Relaxed structures from a DFT study of O at the Σ13 (31-40)[0001] symmetric tilt grain boundary in hcp Ru

They can include metastable forms and reference structures, such as a clean host or a free molecule. Learned potentials proposed many of the starting structures, and made any amorphous part.

A slab (1 O and 144 Ru atoms, net moment 2.9 μB), relaxed in r2SCAN with the first 24 atoms held:
145
Lattice="8.5247 0 0 4.2623 9.7498 0 0 0 35.93" pbc="T T F"
Ru 5.33 7.684 16.009
Ru 9.592 7.684 16.009
Ru 3.198 2.045 16.14
Ru 7.461 2.045 16.14
Ru 1.067 0.569 16.972
Ru 5.33 0.569 16.972
Ru 3.198 4.705 17.089
Ru 7.461 4.705 17.089
Ru 5.33 3.214 17.297
Ru 9.592 3.214 17.297
Ru 3.198 7.139 17.406
Ru 7.461 7.139 17.406
Ru 3.198 2.265 18.526
Ru 7.461 2.265 18.526
Ru 5.33 8.091 18.634
Ru 9.592 8.091 18.634
Ru 7.461 9.581 18.842
Ru 11.723 9.581 18.842
Ru 5.33 5.447 18.957
Ru 9.592 5.447 18.957
Ru 3.198 6.922 19.791
Ru 7.461 6.922 19.791
Ru 5.33 2.812 19.922
Ru 9.592 2.812 19.922
Ru 5.328 7.522 6.499
Ru 9.591 7.522 6.499
Ru 3.197 1.688 6.699
Ru 7.46 1.688 6.699
Ru 1.067 0.05 7.059
Ru 5.329 0.05 7.059
Ru 3.198 4.258 7.246
Ru 7.46 4.258 7.246
Ru 5.329 2.834 7.648
Ru 9.591 2.834 7.648
Ru 3.196 6.953 7.861
Ru 7.459 6.953 7.861
Ru 5.33 5.445 8.272
Ru 9.592 5.445 8.272
Ru 7.46 9.543 8.493
Ru 11.722 9.543 8.493
Ru 5.329 8.072 8.98
Ru 9.591 8.072 8.98
Ru 3.198 2.462 9.141
Ru 7.46 2.462 9.141
Ru 1.067 0.969 9.568
Ru 5.329 0.969 9.568
Ru 3.198 5.079 9.763
Ru 7.461 5.079 9.763
Ru 5.329 3.585 10.223
Ru 9.591 3.585 10.223
Ru 7.46 7.689 10.481
Ru 11.723 7.689 10.481
Ru 5.33 6.185 10.864
Ru 9.592 6.185 10.864
Ru 3.198 0.563 11.078
Ru 7.46 0.563 11.078
Ru 5.329 8.827 11.577
Ru 9.591 8.827 11.577
Ru 3.198 3.193 11.771
Ru 7.46 3.193 11.771
Ru 1.067 1.683 12.151
Ru 5.329 1.683 12.151
Ru 3.198 5.81 12.367
Ru 7.46 5.81 12.366
Ru 5.329 4.322 12.872
Ru 9.591 4.322 12.872
Ru 7.46 8.441 13.09
Ru 11.722 8.441 13.09
Ru 5.329 6.936 13.441
Ru 9.592 6.936 13.44
Ru 3.198 1.294 13.647
Ru 7.46 1.294 13.648
Ru 5.329 9.572 14.221
Ru 9.592 9.572 14.221
Ru 3.198 3.932 14.377
Ru 7.46 3.932 14.376
Ru 1.067 2.425 14.729
Ru 5.33 2.424 14.729
Ru 3.198 6.528 14.93
Ru 7.461 6.528 14.93
Ru 5.33 5.077 15.479
Ru 9.592 5.077 15.479
Ru 7.461 9.199 15.752
Ru 11.723 9.199 15.752
Ru 3.198 4.327 20.178
Ru 7.46 4.327 20.181
Ru 1.068 0.205 20.453
Ru 5.329 0.206 20.453
Ru 3.198 1.656 21.002
Ru 7.46 1.657 21.005
Ru 5.329 7.301 21.202
Ru 9.593 7.301 21.202
Ru 7.46 8.809 21.551
Ru 11.722 8.81 21.55
Ru 5.329 4.699 21.711
Ru 9.591 4.699 21.711
Ru 3.198 6.17 22.281
Ru 7.46 6.172 22.285
Ru 1.068 2.064 22.492
Ru 5.328 2.064 22.492
Ru 3.198 3.567 22.838
Ru 7.46 3.568 22.837
Ru 5.329 9.199 23.056
Ru 9.591 9.199 23.056
Ru 3.198 0.936 23.566
Ru 7.46 0.942 23.564
Ru 5.33 6.561 23.778
Ru 9.591 6.561 23.778
Ru 7.46 8.072 24.161
Ru 11.723 8.071 24.166
Ru 5.328 3.955 24.352
Ru 9.591 3.954 24.352
Ru 3.198 5.45 24.86
Ru 7.46 5.437 24.855
Ru 1.066 1.314 25.071
Ru 5.33 1.314 25.071
Ru 3.198 2.811 25.45
Ru 7.46 2.819 25.455
Ru 5.318 8.462 25.706
Ru 9.601 8.462 25.707
Ru 7.46 0.214 26.133
Ru 3.198 0.212 26.177
Ru 5.325 5.845 26.36
Ru 9.595 5.845 26.36
Ru 7.46 7.338 26.772
Ru 11.723 7.332 26.795
Ru 5.335 3.195 26.956
Ru 9.585 3.195 26.956
Ru 3.197 4.65 27.391
Ru 7.46 4.671 27.461
Ru 1.023 0.56 27.671
Ru 5.374 0.56 27.671
Ru 3.197 2.068 28.064
Ru 7.459 2.09 28.077
Ru 5.347 7.707 28.253
Ru 9.572 7.708 28.253
Ru 7.46 9.126 28.656
Ru 11.722 9.136 28.841
Ru 5.261 4.945 28.875
Ru 9.66 4.945 28.875
Ru 7.46 6.568 29.218
Ru 3.197 6.629 29.327
Ru 5.309 2.67 29.435
Ru 9.61 2.67 29.435
O 11.723 8.16 30.462

A slab (1 O and 143 Ru atoms, net moment 2.8 μB), relaxed in r2SCAN with the first 24 atoms held:
144
Lattice="8.5247 0 0 4.2623 9.7498 0 0 0 35.93" pbc="T T F"
Ru 5.33 7.684 16.009
Ru 9.592 7.684 16.009
Ru 3.198 2.045 16.14
Ru 7.461 2.045 16.14
Ru 1.067 0.569 16.972
Ru 5.33 0.569 16.972
Ru 3.198 4.705 17.089
Ru 7.461 4.705 17.089
Ru 5.33 3.214 17.297
Ru 9.592 3.214 17.297
Ru 3.198 7.139 17.406
Ru 7.461 7.139 17.406
Ru 3.198 2.265 18.526
Ru 7.461 2.265 18.526
Ru 5.33 8.091 18.634
Ru 9.592 8.091 18.634
Ru 7.461 9.581 18.842
Ru 11.723 9.581 18.842
Ru 5.33 5.447 18.957
Ru 9.592 5.447 18.957
Ru 3.198 6.922 19.791
Ru 7.461 6.922 19.791
Ru 5.33 2.812 19.922
Ru 9.592 2.812 19.922
Ru 5.327 7.523 6.498
Ru 9.592 7.522 6.498
Ru 3.197 1.688 6.699
Ru 7.46 1.688 6.699
Ru 1.066 0.05 7.059
Ru 5.33 0.05 7.059
Ru 3.198 4.258 7.246
Ru 7.46 4.258 7.246
Ru 5.329 2.834 7.648
Ru 9.591 2.834 7.648
Ru 3.196 6.953 7.861
Ru 7.459 6.953 7.861
Ru 5.33 5.445 8.271
Ru 9.592 5.445 8.271
Ru 7.46 9.543 8.492
Ru 11.722 9.542 8.494
Ru 5.329 8.072 8.98
Ru 9.591 8.072 8.98
Ru 3.198 2.462 9.141
Ru 7.46 2.462 9.141
Ru 1.067 0.969 9.568
Ru 5.329 0.969 9.568
Ru 3.198 5.079 9.763
Ru 7.461 5.079 9.763
Ru 5.329 3.585 10.223
Ru 9.591 3.585 10.223
Ru 7.46 7.689 10.481
Ru 11.723 7.689 10.481
Ru 5.33 6.186 10.864
Ru 9.592 6.186 10.863
Ru 3.198 0.563 11.078
Ru 7.46 0.563 11.078
Ru 5.329 8.827 11.577
Ru 9.591 8.827 11.577
Ru 3.198 3.193 11.771
Ru 7.46 3.193 11.771
Ru 1.067 1.683 12.151
Ru 5.329 1.683 12.151
Ru 3.198 5.81 12.366
Ru 7.46 5.81 12.366
Ru 5.329 4.322 12.872
Ru 9.591 4.322 12.872
Ru 7.46 8.441 13.09
Ru 11.722 8.441 13.09
Ru 5.329 6.936 13.44
Ru 9.592 6.936 13.441
Ru 3.198 1.294 13.647
Ru 7.46 1.294 13.647
Ru 5.329 9.572 14.221
Ru 9.591 9.572 14.221
Ru 3.198 3.932 14.377
Ru 7.46 3.932 14.377
Ru 1.067 2.425 14.729
Ru 5.33 2.425 14.729
Ru 3.198 6.528 14.93
Ru 7.46 6.528 14.93
Ru 5.329 5.077 15.48
Ru 9.592 5.077 15.479
Ru 7.46 9.199 15.752
Ru 11.723 9.199 15.752
Ru 3.198 4.326 20.183
Ru 7.461 4.327 20.183
Ru 1.067 0.206 20.451
Ru 5.329 0.204 20.454
Ru 3.199 1.655 21
Ru 7.459 1.655 21
Ru 5.329 7.301 21.201
Ru 9.592 7.297 21.205
Ru 7.461 8.809 21.554
Ru 11.722 8.809 21.554
Ru 5.329 4.695 21.713
Ru 9.591 4.696 21.717
Ru 3.198 6.165 22.281
Ru 7.459 6.165 22.281
Ru 1.067 2.061 22.488
Ru 5.329 2.066 22.491
Ru 3.193 3.567 22.845
Ru 7.464 3.567 22.845
Ru 5.328 9.2 23.054
Ru 9.591 9.2 23.059
Ru 3.193 0.94 23.559
Ru 7.464 0.94 23.559
Ru 5.329 6.564 23.778
Ru 9.591 6.556 23.766
Ru 7.456 8.069 24.155
Ru 11.725 8.068 24.155
Ru 9.591 3.945 24.391
Ru 5.328 3.951 24.36
Ru 3.201 5.436 24.851
Ru 7.456 5.436 24.85
Ru 1.067 1.312 25.08
Ru 5.329 1.316 25.056
Ru 3.188 2.818 25.473
Ru 7.469 2.818 25.473
Ru 5.328 8.475 25.709
Ru 9.591 8.453 25.709
Ru 3.204 0.206 26.15
Ru 7.453 0.206 26.15
Ru 9.591 5.854 26.321
Ru 5.329 5.828 26.365
Ru 7.457 7.334 26.776
Ru 11.725 7.333 26.776
Ru 5.328 3.214 26.951
Ru 9.59 3.212 27.008
Ru 3.165 4.679 27.446
Ru 7.49 4.679 27.447
Ru 5.328 0.553 27.643
Ru 1.066 0.587 27.656
Ru 3.24 2.051 28.037
Ru 7.413 2.051 28.038
Ru 9.59 7.605 28.294
Ru 5.328 7.741 28.263
Ru 7.484 9.156 28.643
Ru 11.697 9.156 28.644
Ru 5.329 4.935 28.874
Ru 9.59 4.95 29.01
Ru 3.269 6.598 29.225
Ru 7.388 6.599 29.224
Ru 5.327 2.602 29.421
O 9.592 4.378 30.595

A slab (1 O and 144 Ru atoms, net moment 2.4 μB), relaxed in r2SCAN with the first 24 atoms held:
145
Lattice="8.5247 0 0 4.2623 9.7498 0 0 0 35.93" pbc="T T F"
Ru 5.33 7.684 16.009
Ru 9.592 7.684 16.009
Ru 3.198 2.045 16.14
Ru 7.461 2.045 16.14
Ru 1.067 0.569 16.972
Ru 5.33 0.569 16.972
Ru 3.198 4.705 17.089
Ru 7.461 4.705 17.089
Ru 5.33 3.214 17.297
Ru 9.592 3.214 17.297
Ru 3.198 7.139 17.406
Ru 7.461 7.139 17.406
Ru 3.198 2.265 18.526
Ru 7.461 2.265 18.526
Ru 5.33 8.091 18.634
Ru 9.592 8.091 18.634
Ru 7.461 9.581 18.842
Ru 11.723 9.581 18.842
Ru 5.33 5.447 18.957
Ru 9.592 5.447 18.957
Ru 3.198 6.922 19.791
Ru 7.461 6.922 19.791
Ru 5.33 2.812 19.922
Ru 9.592 2.812 19.922
Ru 5.328 7.522 6.499
Ru 9.591 7.522 6.499
Ru 3.197 1.688 6.699
Ru 7.46 1.688 6.699
Ru 1.067 0.05 7.059
Ru 5.329 0.05 7.059
Ru 3.198 4.258 7.246
Ru 7.46 4.258 7.246
Ru 5.329 2.835 7.648
Ru 9.591 2.834 7.648
Ru 3.196 6.953 7.861
Ru 7.459 6.953 7.861
Ru 5.329 5.445 8.272
Ru 9.592 5.445 8.272
Ru 7.46 9.542 8.493
Ru 11.722 9.542 8.493
Ru 5.329 8.072 8.98
Ru 9.591 8.072 8.98
Ru 3.198 2.462 9.141
Ru 7.46 2.462 9.141
Ru 1.067 0.969 9.568
Ru 5.329 0.969 9.568
Ru 3.198 5.079 9.763
Ru 7.461 5.079 9.763
Ru 5.329 3.585 10.223
Ru 9.591 3.585 10.223
Ru 7.46 7.689 10.481
Ru 11.723 7.689 10.481
Ru 5.329 6.185 10.864
Ru 9.592 6.186 10.864
Ru 3.198 0.563 11.078
Ru 7.46 0.563 11.078
Ru 5.329 8.827 11.577
Ru 9.591 8.827 11.577
Ru 3.198 3.193 11.771
Ru 7.46 3.193 11.771
Ru 1.067 1.683 12.151
Ru 5.329 1.683 12.151
Ru 3.198 5.81 12.367
Ru 7.46 5.81 12.366
Ru 5.329 4.322 12.872
Ru 9.591 4.322 12.872
Ru 7.46 8.441 13.09
Ru 11.722 8.441 13.09
Ru 5.329 6.936 13.441
Ru 9.591 6.936 13.441
Ru 3.198 1.294 13.648
Ru 7.46 1.294 13.648
Ru 5.329 9.572 14.221
Ru 9.592 9.572 14.221
Ru 3.198 3.932 14.377
Ru 7.46 3.932 14.377
Ru 1.067 2.425 14.729
Ru 5.33 2.425 14.729
Ru 3.198 6.528 14.93
Ru 7.46 6.528 14.93
Ru 5.329 5.077 15.48
Ru 9.592 5.077 15.479
Ru 7.461 9.2 15.752
Ru 11.723 9.199 15.752
Ru 3.197 4.327 20.182
Ru 7.461 4.328 20.182
Ru 1.067 0.204 20.452
Ru 5.329 0.204 20.453
Ru 3.198 1.654 21.002
Ru 7.461 1.654 21.002
Ru 5.329 7.303 21.202
Ru 9.592 7.302 21.204
Ru 7.461 8.809 21.555
Ru 11.721 8.809 21.555
Ru 5.329 4.699 21.711
Ru 9.592 4.697 21.715
Ru 3.198 6.17 22.285
Ru 7.46 6.17 22.285
Ru 1.067 2.064 22.491
Ru 5.329 2.063 22.492
Ru 3.199 3.568 22.837
Ru 7.459 3.568 22.837
Ru 5.329 9.198 23.057
Ru 9.591 9.2 23.061
Ru 3.196 0.938 23.567
Ru 7.462 0.938 23.568
Ru 5.329 6.564 23.781
Ru 9.591 6.563 23.78
Ru 7.46 8.07 24.159
Ru 11.723 8.07 24.159
Ru 9.591 3.949 24.35
Ru 5.329 3.956 24.353
Ru 3.197 5.441 24.855
Ru 7.461 5.441 24.855
Ru 1.067 1.313 25.078
Ru 5.329 1.308 25.073
Ru 3.203 2.817 25.454
Ru 7.455 2.817 25.454
Ru 5.329 8.455 25.701
Ru 9.591 8.467 25.702
Ru 3.191 0.205 26.179
Ru 7.467 0.205 26.179
Ru 5.329 5.844 26.372
Ru 9.591 5.838 26.389
Ru 7.46 7.346 26.79
Ru 11.722 7.346 26.79
Ru 9.591 3.244 26.887
Ru 5.328 3.205 26.953
Ru 3.188 4.675 27.434
Ru 7.468 4.675 27.434
Ru 1.067 0.602 27.688
Ru 5.329 0.567 27.66
Ru 3.189 2.091 28.061
Ru 7.466 2.091 28.061
Ru 5.329 7.727 28.279
Ru 9.591 7.718 28.285
Ru 7.463 9.134 28.69
Ru 11.719 9.134 28.69
Ru 5.329 4.936 28.876
Ru 9.59 4.885 28.895
Ru 3.19 6.559 29.226
Ru 7.466 6.559 29.225
Ru 5.328 2.651 29.43
Ru 9.59 2.542 29.542
O 1.065 2.178 31.187

A slab (1 O and 144 Ru atoms, net moment 2.6 μB), relaxed in r2SCAN with the first 24 atoms held:
145
Lattice="8.5247 0 0 4.2623 9.7498 0 0 0 35.93" pbc="T T F"
Ru 5.33 7.684 16.009
Ru 9.592 7.684 16.009
Ru 3.198 2.045 16.14
Ru 7.461 2.045 16.14
Ru 1.067 0.569 16.972
Ru 5.33 0.569 16.972
Ru 3.198 4.705 17.089
Ru 7.461 4.705 17.089
Ru 5.33 3.214 17.297
Ru 9.592 3.214 17.297
Ru 3.198 7.139 17.406
Ru 7.461 7.139 17.406
Ru 3.198 2.265 18.526
Ru 7.461 2.265 18.526
Ru 5.33 8.091 18.634
Ru 9.592 8.091 18.634
Ru 7.461 9.581 18.842
Ru 11.723 9.581 18.842
Ru 5.33 5.447 18.957
Ru 9.592 5.447 18.957
Ru 3.198 6.922 19.791
Ru 7.461 6.922 19.791
Ru 5.33 2.812 19.922
Ru 9.592 2.812 19.922
Ru 5.328 7.522 6.499
Ru 9.591 7.522 6.499
Ru 3.197 1.688 6.699
Ru 7.46 1.688 6.699
Ru 1.067 0.05 7.059
Ru 5.329 0.05 7.059
Ru 3.198 4.258 7.246
Ru 7.46 4.258 7.246
Ru 5.329 2.834 7.648
Ru 9.591 2.834 7.648
Ru 3.196 6.953 7.861
Ru 7.459 6.953 7.861
Ru 5.329 5.445 8.272
Ru 9.592 5.445 8.272
Ru 7.46 9.542 8.493
Ru 11.722 9.542 8.493
Ru 5.329 8.072 8.981
Ru 9.591 8.072 8.98
Ru 3.198 2.462 9.141
Ru 7.46 2.462 9.141
Ru 1.067 0.969 9.568
Ru 5.329 0.969 9.568
Ru 3.198 5.079 9.763
Ru 7.461 5.079 9.763
Ru 5.329 3.585 10.223
Ru 9.591 3.585 10.223
Ru 7.461 7.689 10.482
Ru 11.723 7.688 10.482
Ru 5.329 6.185 10.864
Ru 9.592 6.185 10.864
Ru 3.198 0.563 11.078
Ru 7.46 0.563 11.078
Ru 5.329 8.827 11.577
Ru 9.591 8.827 11.577
Ru 3.198 3.193 11.771
Ru 7.46 3.193 11.771
Ru 1.067 1.683 12.151
Ru 5.329 1.683 12.152
Ru 3.198 5.81 12.366
Ru 7.46 5.81 12.366
Ru 5.329 4.322 12.872
Ru 9.591 4.322 12.872
Ru 7.46 8.441 13.09
Ru 11.722 8.441 13.09
Ru 5.329 6.936 13.441
Ru 9.591 6.936 13.441
Ru 3.198 1.294 13.648
Ru 7.46 1.294 13.648
Ru 5.329 9.572 14.221
Ru 9.591 9.572 14.221
Ru 3.198 3.932 14.377
Ru 7.46 3.932 14.377
Ru 1.067 2.425 14.729
Ru 5.33 2.425 14.729
Ru 3.198 6.528 14.93
Ru 7.46 6.527 14.93
Ru 5.329 5.077 15.479
Ru 9.592 5.077 15.479
Ru 7.46 9.199 15.752
Ru 11.723 9.199 15.752
Ru 3.198 4.326 20.184
Ru 7.461 4.327 20.181
Ru 1.067 0.204 20.452
Ru 5.33 0.204 20.454
Ru 3.199 1.652 21
Ru 7.461 1.653 21
Ru 5.33 7.3 21.202
Ru 9.591 7.3 21.203
Ru 7.46 8.809 21.553
Ru 11.723 8.808 21.553
Ru 5.33 4.699 21.712
Ru 9.592 4.697 21.713
Ru 3.197 6.168 22.283
Ru 7.462 6.167 22.282
Ru 1.068 2.064 22.487
Ru 5.329 2.061 22.489
Ru 3.198 3.567 22.837
Ru 7.46 3.567 22.843
Ru 5.329 9.199 23.057
Ru 9.593 9.198 23.059
Ru 3.2 0.937 23.573
Ru 7.462 0.938 23.563
Ru 5.329 6.556 23.775
Ru 9.593 6.559 23.781
Ru 7.46 8.07 24.163
Ru 11.721 8.069 24.16
Ru 5.329 3.957 24.357
Ru 9.591 3.952 24.355
Ru 3.192 5.439 24.857
Ru 7.461 5.443 24.86
Ru 1.073 1.307 25.064
Ru 5.334 1.312 25.066
Ru 7.461 2.819 25.449
Ru 3.2 2.819 25.452
Ru 5.33 8.452 25.7
Ru 9.581 8.455 25.706
Ru 3.207 0.198 26.156
Ru 7.46 0.198 26.159
Ru 5.326 5.848 26.362
Ru 9.595 5.838 26.388
Ru 7.461 7.331 26.785
Ru 11.717 7.342 26.797
Ru 5.326 3.197 26.951
Ru 9.589 3.201 26.956
Ru 3.195 4.673 27.442
Ru 7.464 4.67 27.438
Ru 1.045 0.571 27.601
Ru 5.349 0.556 27.652
Ru 3.241 2.1 28.077
Ru 7.467 2.084 28.06
Ru 5.332 7.722 28.276
Ru 9.552 7.736 28.29
Ru 11.702 9.121 28.681
Ru 7.372 9.199 28.828
Ru 5.335 4.947 28.874
Ru 9.581 4.887 28.899
Ru 3.202 6.57 29.229
Ru 7.466 6.589 29.238
Ru 1.104 2.517 29.422
Ru 5.41 2.686 29.443
O 2.679 1.177 29.814

A slab (1 O and 143 Ru atoms, net moment 0.4 μB), relaxed in r2SCAN with the first 24 atoms held:
144
Lattice="8.5247 0 0 4.2623 9.7498 0 0 0 35.93" pbc="T T F"
Ru 5.33 7.684 16.009
Ru 9.592 7.684 16.009
Ru 3.198 2.045 16.14
Ru 7.461 2.045 16.14
Ru 1.067 0.569 16.972
Ru 5.33 0.569 16.972
Ru 3.198 4.705 17.089
Ru 7.461 4.705 17.089
Ru 5.33 3.214 17.297
Ru 9.592 3.214 17.297
Ru 3.198 7.139 17.406
Ru 7.461 7.139 17.406
Ru 3.198 2.265 18.526
Ru 7.461 2.265 18.526
Ru 5.33 8.091 18.634
Ru 9.592 8.091 18.634
Ru 7.461 9.581 18.842
Ru 11.723 9.581 18.842
Ru 5.33 5.447 18.957
Ru 9.592 5.447 18.957
Ru 3.198 6.922 19.791
Ru 7.461 6.922 19.791
Ru 5.33 2.812 19.922
Ru 9.592 2.812 19.922
Ru 5.328 7.522 6.499
Ru 9.591 7.522 6.499
Ru 3.197 1.688 6.699
Ru 7.46 1.688 6.699
Ru 1.067 0.05 7.059
Ru 5.329 0.05 7.059
Ru 3.198 4.258 7.246
Ru 7.46 4.258 7.246
Ru 5.329 2.835 7.648
Ru 9.591 2.834 7.648
Ru 3.196 6.953 7.861
Ru 7.459 6.953 7.861
Ru 5.329 5.445 8.272
Ru 9.592 5.445 8.272
Ru 7.46 9.543 8.493
Ru 11.722 9.543 8.493
Ru 5.328 8.072 8.981
Ru 9.591 8.072 8.981
Ru 3.198 2.462 9.141
Ru 7.46 2.462 9.141
Ru 1.067 0.969 9.569
Ru 5.329 0.969 9.569
Ru 3.198 5.079 9.763
Ru 7.461 5.079 9.763
Ru 5.329 3.585 10.223
Ru 9.591 3.585 10.223
Ru 7.46 7.689 10.482
Ru 11.723 7.689 10.482
Ru 5.329 6.186 10.864
Ru 9.592 6.186 10.864
Ru 3.198 0.563 11.078
Ru 7.46 0.563 11.078
Ru 5.329 8.827 11.577
Ru 9.591 8.827 11.577
Ru 3.198 3.193 11.771
Ru 7.46 3.193 11.771
Ru 1.067 1.683 12.152
Ru 5.329 1.683 12.152
Ru 3.198 5.81 12.367
Ru 7.46 5.81 12.366
Ru 5.329 4.322 12.872
Ru 9.591 4.322 12.872
Ru 7.46 8.441 13.09
Ru 11.722 8.441 13.09
Ru 5.329 6.936 13.441
Ru 9.592 6.936 13.441
Ru 3.198 1.294 13.648
Ru 7.46 1.294 13.648
Ru 5.329 9.572 14.221
Ru 9.591 9.572 14.221
Ru 3.198 3.932 14.377
Ru 7.46 3.932 14.377
Ru 1.067 2.425 14.729
Ru 5.33 2.425 14.73
Ru 3.198 6.528 14.93
Ru 7.46 6.528 14.93
Ru 5.329 5.077 15.479
Ru 9.592 5.077 15.479
Ru 7.461 9.199 15.752
Ru 11.723 9.199 15.753
Ru 3.198 4.326 20.181
Ru 7.46 4.327 20.177
Ru 1.066 0.203 20.456
Ru 5.329 0.205 20.456
Ru 3.198 1.658 21.002
Ru 7.461 1.655 21.001
Ru 5.329 7.301 21.201
Ru 9.592 7.299 21.201
Ru 7.461 8.809 21.554
Ru 11.722 8.806 21.558
Ru 5.329 4.7 21.709
Ru 9.592 4.698 21.711
Ru 3.199 6.172 22.285
Ru 7.46 6.17 22.282
Ru 1.067 2.066 22.491
Ru 5.328 2.062 22.488
Ru 3.199 3.567 22.842
Ru 7.458 3.567 22.841
Ru 5.326 9.198 23.057
Ru 9.593 9.196 23.062
Ru 3.197 0.939 23.558
Ru 7.459 0.934 23.553
Ru 5.333 6.559 23.784
Ru 9.59 6.559 23.777
Ru 7.462 8.069 24.163
Ru 11.722 8.065 24.186
Ru 5.328 3.957 24.364
Ru 9.589 3.955 24.354
Ru 3.198 5.444 24.863
Ru 7.459 5.439 24.856
Ru 1.069 1.312 25.063
Ru 5.326 1.312 25.053
Ru 7.462 2.812 25.439
Ru 3.194 2.832 25.473
Ru 5.334 8.458 25.702
Ru 9.602 8.451 25.721
Ru 3.193 0.196 26.159
Ru 7.462 0.207 26.172
Ru 5.327 5.853 26.352
Ru 9.594 5.851 26.362
Ru 3.212 7.33 26.79
Ru 7.464 7.354 26.797
Ru 5.327 3.163 26.933
Ru 9.596 3.196 26.952
Ru 7.45 4.647 27.417
Ru 3.208 4.688 27.426
Ru 5.318 0.588 27.647
Ru 1.074 0.55 27.655
Ru 3.188 2.076 28.075
Ru 7.468 2.068 28.054
Ru 5.293 7.669 28.326
Ru 9.592 7.658 28.268
Ru 11.703 9.185 28.65
Ru 7.496 9.188 28.667
Ru 9.513 4.954 28.826
Ru 5.397 4.922 28.941
Ru 7.474 6.517 29.217
Ru 5.322 2.644 29.408
Ru 9.582 2.635 29.433
O 5.617 6.602 30.01

A slab (1 O and 143 Ru atoms, net moment 3.1 μB), relaxed in r2SCAN with the first 24 atoms held:
144
Lattice="8.5247 0 0 4.2623 9.7498 0 0 0 35.93" pbc="T T F"
Ru 5.33 7.684 16.009
Ru 9.592 7.684 16.009
Ru 3.198 2.045 16.14
Ru 7.461 2.045 16.14
Ru 1.067 0.569 16.972
Ru 5.33 0.569 16.972
Ru 3.198 4.705 17.089
Ru 7.461 4.705 17.089
Ru 5.33 3.214 17.297
Ru 9.592 3.214 17.297
Ru 3.198 7.139 17.406
Ru 7.461 7.139 17.406
Ru 3.198 2.265 18.526
Ru 7.461 2.265 18.526
Ru 5.33 8.091 18.634
Ru 9.592 8.091 18.634
Ru 7.461 9.581 18.842
Ru 11.723 9.581 18.842
Ru 5.33 5.447 18.957
Ru 9.592 5.447 18.957
Ru 3.198 6.922 19.791
Ru 7.461 6.922 19.791
Ru 5.33 2.812 19.922
Ru 9.592 2.812 19.922
Ru 5.326 7.522 6.499
Ru 9.593 7.522 6.499
Ru 3.197 1.688 6.699
Ru 7.46 1.688 6.699
Ru 1.067 0.05 7.059
Ru 5.328 0.05 7.059
Ru 3.198 4.258 7.246
Ru 7.46 4.258 7.246
Ru 5.329 2.834 7.648
Ru 9.591 2.835 7.648
Ru 3.196 6.952 7.862
Ru 7.459 6.954 7.86
Ru 5.33 5.445 8.272
Ru 9.592 5.445 8.272
Ru 7.46 9.543 8.495
Ru 11.722 9.543 8.493
Ru 5.328 8.072 8.981
Ru 9.591 8.072 8.981
Ru 3.198 2.462 9.141
Ru 7.46 2.462 9.141
Ru 1.066 0.969 9.569
Ru 5.329 0.969 9.569
Ru 3.198 5.079 9.763
Ru 7.461 5.079 9.763
Ru 5.329 3.585 10.223
Ru 9.591 3.585 10.223
Ru 7.46 7.688 10.482
Ru 11.723 7.689 10.482
Ru 5.329 6.186 10.864
Ru 9.592 6.186 10.864
Ru 3.198 0.563 11.078
Ru 7.46 0.563 11.078
Ru 5.329 8.827 11.577
Ru 9.591 8.827 11.577
Ru 3.198 3.193 11.771
Ru 7.46 3.193 11.771
Ru 1.067 1.683 12.151
Ru 5.329 1.683 12.152
Ru 3.198 5.81 12.367
Ru 7.46 5.81 12.366
Ru 5.329 4.322 12.872
Ru 9.591 4.322 12.872
Ru 7.46 8.441 13.09
Ru 11.722 8.441 13.09
Ru 5.329 6.936 13.441
Ru 9.591 6.936 13.441
Ru 3.198 1.294 13.648
Ru 7.46 1.294 13.648
Ru 5.329 9.572 14.221
Ru 9.591 9.572 14.221
Ru 3.198 3.932 14.377
Ru 7.46 3.932 14.377
Ru 1.067 2.425 14.729
Ru 5.33 2.425 14.73
Ru 3.198 6.528 14.93
Ru 7.46 6.528 14.93
Ru 5.329 5.077 15.479
Ru 9.592 5.077 15.479
Ru 7.461 9.199 15.752
Ru 11.723 9.199 15.752
Ru 3.198 4.326 20.181
Ru 7.46 4.326 20.183
Ru 1.067 0.204 20.453
Ru 5.329 0.206 20.452
Ru 3.197 1.656 21.001
Ru 7.46 1.655 21.001
Ru 5.329 7.301 21.202
Ru 9.591 7.298 21.2
Ru 7.46 8.809 21.554
Ru 11.72 8.809 21.554
Ru 5.329 4.694 21.714
Ru 9.591 4.695 21.718
Ru 3.197 6.166 22.279
Ru 7.46 6.167 22.283
Ru 1.066 2.06 22.494
Ru 5.33 2.062 22.49
Ru 3.194 3.565 22.846
Ru 7.464 3.564 22.845
Ru 5.326 9.198 23.055
Ru 9.59 9.197 23.061
Ru 3.194 0.935 23.563
Ru 7.461 0.937 23.563
Ru 5.328 6.559 23.776
Ru 9.589 6.558 23.768
Ru 7.456 8.068 24.158
Ru 11.722 8.066 24.156
Ru 9.59 3.945 24.377
Ru 5.334 3.951 24.355
Ru 3.189 5.441 24.846
Ru 7.463 5.439 24.845
Ru 1.065 1.312 25.079
Ru 5.323 1.315 25.06
Ru 3.193 2.81 25.46
Ru 7.47 2.816 25.478
Ru 5.33 8.475 25.715
Ru 9.591 8.451 25.703
Ru 7.444 0.204 26.15
Ru 3.204 0.212 26.156
Ru 5.332 5.839 26.347
Ru 9.586 5.83 26.378
Ru 7.457 7.327 26.786
Ru 11.722 7.328 26.781
Ru 5.317 3.196 26.956
Ru 9.591 3.181 27.022
Ru 3.238 4.69 27.384
Ru 7.446 4.67 27.424
Ru 1.06 0.531 27.64
Ru 5.312 0.57 27.653
Ru 7.394 2.028 28.048
Ru 3.196 2.093 28.085
Ru 5.335 7.701 28.278
Ru 9.596 7.694 28.278
Ru 7.484 9.119 28.668
Ru 11.728 9.131 28.656
Ru 5.353 4.946 28.884
Ru 9.629 5.01 28.856
O 1.575 3.071 29.015
Ru 3.223 6.569 29.226
Ru 7.473 6.563 29.232
Ru 5.352 2.636 29.431
